Relaxed crystal structures

Th2Cu (I4/mcm), relaxed in r2SCAN+rVV10:
{"group": "I4/mcm", "cell": {"a": 7.268, "c": 5.685}, "sites": [["Th", "8h", 0.1609, 0.6609, 0], ["Cu", "4a", 0, 0, 0.25]]}

Th2Cu (I4/mcm), relaxed in PBE:
{"group": "I4/mcm", "cell": {"a": 7.316, "c": 5.749}, "sites": [["Th", "8h", 0.1608, 0.6608, 0], ["Cu", "4a", 0, 0, 0.25]]}

Zr2Cu (I4/mcm), relaxed in r2SCAN+rVV10:
{"group": "I4/mcm", "cell": {"a": 6.733, "c": 4.976}, "sites": [["Zr", "8h", 0.1579, 0.6579, 0], ["Cu", "4a", 0, 0, 0.25]]}

Ti2Cu (I4/mcm), relaxed in r2SCAN+rVV10:
{"group": "I4/mcm", "cell": {"a": 6.2, "c": 4.796}, "sites": [["Ti", "8h", 0.1546, 0.6546, 0], ["Cu", "4a", 0, 0, 0.25]]}

Hf2Cu (I4/mcm), relaxed in r2SCAN+rVV10:
{"group": "I4/mcm", "cell": {"a": 6.621, "c": 4.965}, "sites": [["Hf", "8h", 0.1571, 0.6571, 0], ["Cu", "4a", 0, 0, 0.25]]}

Zr2CuAl (Fm-3m), relaxed in PBE:
{"group": "Fm-3m", "cell": {"a": 6.671}, "sites": [["Zr", "8c", 0.25, 0.25, 0.25], ["Cu", "4a", 0, 0, 0], ["Al", "4b", 0.5, 0.5, 0.5]]}

Ti2TaCu2 (I4/mmm), relaxed in r2SCAN+rVV10:
{"group": "I4/mmm", "cell": {"a": 3.113, "c": 15.265}, "sites": [["Ta", "2a", 0, 0, 0], ["Ti", "4e", 0, 0, 0.3843], ["Cu", "4e", 0, 0, 0.2083]]}
